Relaxed structures: Y7Pt2Se2

One point defect at a time was put into Y7Pt2Se2: Y vacancy (next to 2 Pt and 2 Se); Pt vacancy. The perfect cell has 33 atoms. Its lattice was held, and the atoms relaxed.

Y7Pt2Se2 (Imm2), relaxed in PBEsol:
{"group": "Imm2", "cell": {"a": 3.859, "b": 15.092, "c": 9.261}, "sites": [["Pt", "4d", 0, 0.2395, 0.9119], ["Se", "2a", 0, 0, 0.6542], ["Se", "2b", 0, 0.5, 0.7457], ["Y", "2a", 0, 0, 0.9937], ["Y", "4d", 0, 0.1201, 0.4028], ["Y", "4d", 0, 0.3182, 0.6119], ["Y", "4d", 0, 0.3635, 0.2473]]}

A neutral Y vacancy (next to 2 Pt and 2 Se) in Y7Pt2Se2 (Imm2), 33-atom cell, relaxed in r2SCAN:
32
Lattice="0 0 9.4284 -5.8703 -7.6354 4.7142 5.8703 -7.6354 4.7142" pbc="T T T"
Se 0.001 -0.03 3.297
Y 0.036 -4.842 3.673
Y -1.907 -7.661 4.759
Y 5.821 -7.661 4.759
Pt -1.872 -3.815 5.442
Pt 1.957 -3.988 5.64
Y 0.03 -1.828 5.647
Y -3.914 -9.727 7.042
Y -0.022 -9.703 7.087
Y 3.936 -9.703 7.087
Y -0.011 -5.577 7.072
Y 3.925 -5.577 7.072
Se -1.958 -7.665 8.012
Se 1.957 -7.61 8.017
Y -2.066 -2.894 8.317
Y -1.993 -12.477 8.388
Y 1.957 -2.801 8.409
Y 1.957 -12.472 8.502
Pt -0.085 -11.45 10.156
Pt -0.06 -3.7 10.206
Y 1.957 -9.439 10.311
Y -1.987 -9.464 10.361
Y -2.002 -5.811 10.362
Y 1.957 -5.742 10.363
Se -0.009 -7.621 11.806
Se 3.922 -7.621 11.806
Se -3.914 -7.64 11.877
Y 0.109 -10.529 13.031
Y 1.957 -7.683 14.126
Pt -1.896 -11.336 14.92
Y 0.045 -13.446 15.076
Pt 1.957 -11.269 15.164

A neutral Y vacancy (next to 2 Pt and 2 Se) in Y7Pt2Se2 (Imm2), 33-atom cell, relaxed in PBEsol:
32
Lattice="0 0 9.2608 -5.7879 -7.5462 4.6304 5.7879 -7.5462 4.6304" pbc="T T T"
Y 0.005 -4.804 3.595
Y -1.888 -7.563 4.741
Y 1.929 -7.571 4.689
Y 5.747 -7.563 4.741
Pt -1.864 -3.795 5.371
Pt 1.929 -3.967 5.488
Y 0.029 -1.789 5.523
Y -3.859 -9.666 6.954
Y -0.026 -9.599 6.99
Y 3.885 -9.599 6.99
Y -0.014 -5.489 6.984
Y 3.873 -5.489 6.984
Se -5.755 -7.562 7.81
Se -1.962 -7.562 7.81
Se 1.929 -7.522 7.81
Y -1.934 -12.35 8.226
Y -2.044 -2.821 8.161
Y 1.929 -2.758 8.234
Y 1.929 -12.358 8.335
Pt -0.066 -11.341 10.002
Pt -0.064 -3.648 9.999
Y 1.929 -9.295 10.106
Y -1.977 -5.768 10.15
Y -1.959 -9.336 10.153
Y 1.929 -5.701 10.163
Se -0.01 -7.535 11.626
Se 3.868 -7.535 11.626
Se -3.859 -7.556 11.693
Y 0.115 -10.367 12.791
Pt -1.866 -11.194 14.629
Y 0.048 -13.315 14.78
Pt 1.929 -11.122 14.882

A neutral Pt vacancy in Y7Pt2Se2 (Imm2), 33-atom cell, relaxed in r2SCAN:
32
Lattice="0 0 9.4284 -5.8703 -7.6354 4.7142 5.8703 -7.6354 4.7142" pbc="T T T"
Se -0.021 -0.05 3.328
Y -0.095 -4.79 3.66
Y 1.957 -7.509 4.675
Pt 1.957 -3.992 5.492
Pt -1.986 -3.986 5.668
Y -0.017 -1.881 5.684
Y -3.914 -5.702 7.018
Y -3.914 -9.741 7.085
Y 0.026 -9.673 7.052
Y 3.888 -9.673 7.052
Y -0.019 -5.547 7.085
Y 3.933 -5.547 7.085
Se -1.936 -7.685 8.043
Se 1.957 -7.59 8.007
Y 1.957 -12.456 8.447
Y -1.862 -12.426 8.374
Y -2.089 -2.819 8.419
Y 1.957 -2.815 8.4
Y 0.003 -0.033 9.393
Pt -0.063 -3.674 10.245
Y 1.957 -9.474 10.334
Y -1.954 -5.78 10.339
Pt 0.029 -11.621 10.383
Y -1.94 -9.516 10.398
Y 1.957 -5.758 10.37
Se -3.914 -7.609 11.761
Se -0.01 -7.606 11.786
Se 3.924 -7.606 11.786
Y 0.132 -10.454 13.133
Y -1.96 -7.668 14.107
Pt -1.894 -11.309 14.96
Y -0.003 -13.416 15.054

A neutral Pt vacancy in Y7Pt2Se2 (Imm2), 33-atom cell, relaxed in PBEsol:
32
Lattice="0 0 9.2608 -5.7879 -7.5462 4.6304 5.7879 -7.5462 4.6304" pbc="T T T"
Y 0.001 -0.034 0.04
Se -0.02 -0.048 3.211
Y -0.096 -4.762 3.578
Y -1.93 -7.58 4.67
Y 1.929 -7.408 4.666
Pt 1.929 -3.96 5.373
Pt -1.967 -3.944 5.533
Y -0.019 -1.837 5.561
Y -3.859 -5.609 6.918
Y -3.859 -9.65 6.991
Y 0.031 -9.583 6.955
Y 3.828 -9.583 6.955
Y -0.02 -5.451 7.001
Y 3.879 -5.451 7.001
Se -1.909 -7.594 7.842
Se 1.929 -7.498 7.812
Y -1.834 -12.308 8.208
Y 1.929 -2.751 8.237
Y 1.929 -12.339 8.259
Y -2.068 -2.753 8.265
Pt -0.067 -3.627 10.037
Y 1.929 -9.334 10.131
Y -1.935 -5.742 10.139
Pt 0.038 -11.49 10.163
Y -1.911 -9.383 10.192
Y 1.929 -5.71 10.171
Se -3.859 -7.535 11.585
Se -0.009 -7.524 11.609
Se 3.867 -7.524 11.609
Y 0.139 -10.299 12.895
Pt -1.863 -11.173 14.667
Y 0.006 -13.289 14.769
